Relaxed crystal structures

CaAg2Se2 (P-3m1), relaxed in r2SCANh:
{"group": "P-3m1", "cell": {"a": 4.336, "c": 7.114}, "sites": [["Ag", "2d", "1/3", "2/3", 0.3878], ["Ca", "1a", 0, 0, 0], ["Se", "2d", "1/3", "2/3", 0.7742]]}

Ca7Ag16BSe16 (Cm), relaxed in r2SCANh:
{"group": "Cm", "cell": {"a": 15.094, "b": 8.647, "c": 14.234, "beta": 90.39}, "sites": [["Ag", "2a", 0, 0, 0], ["Ag", "2a", 0.0021, 0, 0.5073], ["Ag", "2a", 0.1631, 0, 0.4001], ["Ag", "2a", 0.1803, 0, 0.8875], ["Ag", "2a", 0.5121, 0, 0.0079], ["Ag", "2a", 0.5194, 0, 0.5134], ["Ag", "2a", 0.6783, 0, 0.8972], ["Ag", "2a", 0.6865, 0, 0.395], ["Ag", "4b", 0.2649, 0.2444, 0.4975], ["Ag", "4b", 0.2664, 0.2429, 0.0076], ["Ag", "4b", 0.4314, 0.2432, 0.8908], ["Ag", "4b", 0.4327, 0.2361, 0.393], ["Ca", "2a", 0.3471, 0, 0.7008], ["Ca", "2a", 0.8495, 0, 0.1871], ["Ca", "2a", 0.8496, 0, 0.7031], ["Ca", "4b", 0.0904, 0.2573, 0.1994], ["Ca", "4b", 0.0982, 0.2521, 0.6977], ["B", "2a", 0.2546, 0, 0.234], ["Se", "2a", 0.0047, 0, 0.3125], ["Se", "2a", 0.018, 0, 0.8106], ["Se", "2a", 0.18, 0, 0.5856], ["Se", "2a", 0.1943, 0, 0.109], ["Se", "2a", 0.5158, 0, 0.8093], ["Se", "2a", 0.5275, 0, 0.3202], ["Se", "2a", 0.6808, 0, 0.0873], ["Se", "2a", 0.6881, 0, 0.5865], ["Se", "4b", 0.2636, 0.2503, 0.8151], ["Se", "4b", 0.2733, 0.2037, 0.2966], ["Se", "4b", 0.4288, 0.2477, 0.5872], ["Se", "4b", 0.4334, 0.252, 0.083]]}

Ca7Ag16ZnSe16 (C2), relaxed in r2SCANh:
{"group": "C2", "cell": {"a": 14.825, "b": 8.746, "c": 14.2, "beta": 90.31}, "sites": [["Ag", "4c", 0.0816, 0, 0.6913], ["Ag", "4c", 0.0841, 0.4991, 0.1939], ["Ag", "4c", 0.0851, 0.0009, 0.1909], ["Ag", "4c", 0.0883, 0.5113, 0.6967], ["Ag", "4c", 0.1616, 0.2485, 0.3079], ["Ag", "4c", 0.1616, 0.2501, 0.7956], ["Ag", "4c", 0.1671, 0.7569, 0.3045], ["Ag", "4c", 0.1667, 0.7574, 0.8066], ["Ca", "2a", 0, 0.2511, 0], ["Ca", "2a", 0, 0.7503, 0], ["Ca", "2b", 0, 0.759, 0.5], ["Ca", "4c", 0.2484, 0.0039, 0.4985], ["Ca", "4c", 0.2492, 0.998, 0.0011], ["Zn", "2b", 0, 0.3266, 0.5], ["Se", "4c", 0.0825, 0.0013, 0.8872], ["Se", "4c", 0.0833, 0.5011, 0.8873], ["Se", "4c", 0.0836, 0.5029, 0.3877], ["Se", "4c", 0.088, 0.9917, 0.3839], ["Se", "4c", 0.1419, 0.2543, 0.5987], ["Se", "4c", 0.167, 0.2503, 0.1126], ["Se", "4c", 0.1682, 0.7543, 0.6126], ["Se", "4c", 0.1718, 0.7447, 0.115]]}

Ca7Ag16ZnSe16 (Cm), no spin, relaxed in r2SCANh:
{"group": "Cm", "cell": {"a": 15.045, "b": 8.655, "c": 14.239, "beta": 90.2}, "sites": [["Ag", "2a", 0, 0, 0], ["Ag", "2a", 0.003, 0, 0.4979], ["Ag", "2a", 0.1593, 0, 0.8892], ["Ag", "2a", 0.1697, 0, 0.3852], ["Ag", "2a", 0.49, 0, 0.4976], ["Ag", "2a", 0.4985, 0, 0.9985], ["Ag", "2a", 0.6611, 0, 0.8911], ["Ag", "2a", 0.6703, 0, 0.384], ["Ag", "4b", 0.2551, 0.2513, 0.4964], ["Ag", "4b", 0.2546, 0.2514, 0.9929], ["Ag", "4b", 0.4214, 0.253, 0.3839], ["Ag", "4b", 0.423, 0.2524, 0.8831], ["Ca", "2a", 0.3391, 0, 0.193], ["Ca", "2a", 0.3405, 0, 0.682], ["Ca", "2a", 0.8376, 0, 0.1918], ["Ca", "4b", 0.0816, 0.2436, 0.6878], ["Ca", "4b", 0.0879, 0.2493, 0.1902], ["Zn", "2a", 0.7694, 0, 0.7163], ["Se", "2a", 0.0053, 0, 0.3015], ["Se", "2a", 0.005, 0, 0.804], ["Se", "2a", 0.171, 0, 0.5769], ["Se", "2a", 0.1746, 0, 0.0763], ["Se", "2a", 0.5034, 0, 0.8022], ["Se", "2a", 0.5071, 0, 0.3038], ["Se", "2a", 0.6708, 0, 0.0782], ["Se", "2a", 0.6714, 0, 0.5801], ["Se", "4b", 0.2543, 0.2498, 0.3034], ["Se", "4b", 0.2568, 0.2556, 0.7998], ["Se", "4b", 0.4199, 0.25, 0.078], ["Se", "4b", 0.4197, 0.2533, 0.576]]}

Ca7Ag16SnSe16 (P-3m1), relaxed in r2SCANh:
{"group": "P-3m1", "cell": {"a": 8.684, "c": 14.241}, "sites": [["Ag", "2d", "1/3", "2/3", 0.194], ["Ag", "2d", "1/3", "2/3", 0.6967], ["Ag", "6i", 0.166, 0.834, 0.8066], ["Ag", "6i", 0.167, 0.833, 0.306], ["Ca", "1a", 0, 0, 0], ["Ca", "3e", 0.5, 0, 0], ["Ca", "3f", 0.5, 0, 0.5], ["Sn", "1b", 0, 0, 0.5], ["Se", "2d", "1/3", "2/3", 0.3873], ["Se", "2d", "1/3", "2/3", 0.888], ["Se", "6i", 0.1668, 0.8332, 0.1128], ["Se", "6i", 0.1679, 0.8321, 0.614]]}

TlCa7Ag16Se16 (P-3m1), relaxed in r2SCANh:
{"group": "P-3m1", "cell": {"a": 8.681, "c": 14.288}, "sites": [["Tl", "1a", 0, 0, 0], ["Ag", "2d", "1/3", "2/3", 0.1979], ["Ag", "2d", "1/3", "2/3", 0.694], ["Ag", "6i", 0.1655, 0.8345, 0.3065], ["Ag", "6i", 0.1675, 0.8325, 0.8051], ["Ca", "1b", 0, 0, 0.5], ["Ca", "3e", 0.5, 0, 0], ["Ca", "3f", 0.5, 0, 0.5], ["Se", "2d", "1/3", "2/3", 0.3886], ["Se", "2d", "1/3", "2/3", 0.8871], ["Se", "6i", 0.1668, 0.8332, 0.6123], ["Se", "6i", 0.1692, 0.8308, 0.115]]}

Ca7Ag16BiSe16 (P-3m1), relaxed in r2SCANh:
{"group": "P-3m1", "cell": {"a": 8.7, "c": 14.267}, "sites": [["Ag", "2d", "1/3", "2/3", 0.1927], ["Ag", "2d", "1/3", "2/3", 0.6961], ["Ag", "6i", 0.1652, 0.8348, 0.8073], ["Ag", "6i", 0.1685, 0.8315, 0.304], ["Ca", "1a", 0, 0, 0], ["Ca", "3e", 0.5, 0, 0], ["Ca", "3f", 0.5, 0, 0.5], ["Bi", "1b", 0, 0, 0.5], ["Se", "2d", "1/3", "2/3", 0.3875], ["Se", "2d", "1/3", "2/3", 0.8858], ["Se", "6i", 0.1668, 0.8332, 0.1117], ["Se", "6i", 0.1668, 0.8332, 0.6129]]}

Ca7Ag16MgSe16 (P-3m1), relaxed in r2SCANh:
{"group": "P-3m1", "cell": {"a": 8.634, "c": 14.194}, "sites": [["Ag", "2d", "1/3", "2/3", 0.1913], ["Ag", "2d", "1/3", "2/3", 0.6875], ["Ag", "6i", 0.1671, 0.8329, 0.8023], ["Ag", "6i", 0.1689, 0.8311, 0.3049], ["Ca", "1a", 0, 0, 0], ["Ca", "3e", 0.5, 0, 0], ["Ca", "3f", 0.5, 0, 0.5], ["Mg", "1b", 0, 0, 0.5], ["Se", "2d", "1/3", "2/3", 0.3875], ["Se", "2d", "1/3", "2/3", 0.8833], ["Se", "6i", 0.1608, 0.8392, 0.6086], ["Se", "6i", 0.1662, 0.8338, 0.1124]]}
